Relaxed surfaces of Ag2O (Ibam)

Miller indices refer to the conventional cell with roughly a = 6.2 Å, b = 10.4 Å, c = 6.0 Å. A slab's termination, or an adsorbate's site, needn't be the most stable one. Unless it was free, the lattice is the bulk crystal's, which may come from another functional.

A (130) slab (32 Ag and 16 O atoms), relaxed in r2SCAN with the first 18 atoms held:
48
Lattice="6.2546 0 0 3.1273 11.0474 0 0 0 25.8829" pbc="T T F"
O 3.127 3.019 11.388
Ag 3.127 0.93 11.506
Ag 6.255 0.93 11.506
Ag 4.691 6.454 11.506
Ag 7.818 6.454 11.506
O 6.255 9.889 11.624
O 6.255 5.703 12.675
Ag 1.564 3.925 12.941
Ag 4.691 3.925 12.941
Ag 4.691 9.448 12.941
Ag 7.818 9.448 12.941
O 6.255 2.146 13.208
O 3.127 9.008 14.259
Ag 1.564 1.395 14.377
Ag 4.691 1.395 14.377
Ag 3.127 6.919 14.377
Ag 6.255 6.919 14.377
O 3.127 4.831 14.495
O 3.135 0.607 7.054
Ag 6.206 9.442 7.269
Ag 3.184 2.726 7.8
O 5.884 7.587 8.165
Ag 1.598 0.417 8.45
Ag 4.663 0.373 8.44
Ag 6.143 5.627 8.5
O 6.288 3.581 8.722
Ag 3.251 5.321 8.833
O 0.001 0.002 9.682
Ag 4.736 3.295 10.045
Ag 1.592 3.356 10.011
Ag 6.147 8.594 9.964
Ag 3.105 9.009 10.042
O 3.111 6.967 10.254
O 3.111 0.882 15.629
Ag 4.736 4.555 15.838
Ag 6.232 9.888 15.841
Ag 1.592 4.493 15.872
Ag 3.019 10.303 15.919
O 6.256 7.848 16.201
Ag 3.251 2.529 17.05
O 6.288 4.268 17.161
Ag 6.143 2.223 17.383
Ag 7.853 7.433 17.433
Ag 4.663 7.476 17.443
O 5.884 0.263 17.718
Ag 3.184 5.123 18.083
Ag 3.078 9.454 18.614
O 3.135 7.242 18.829
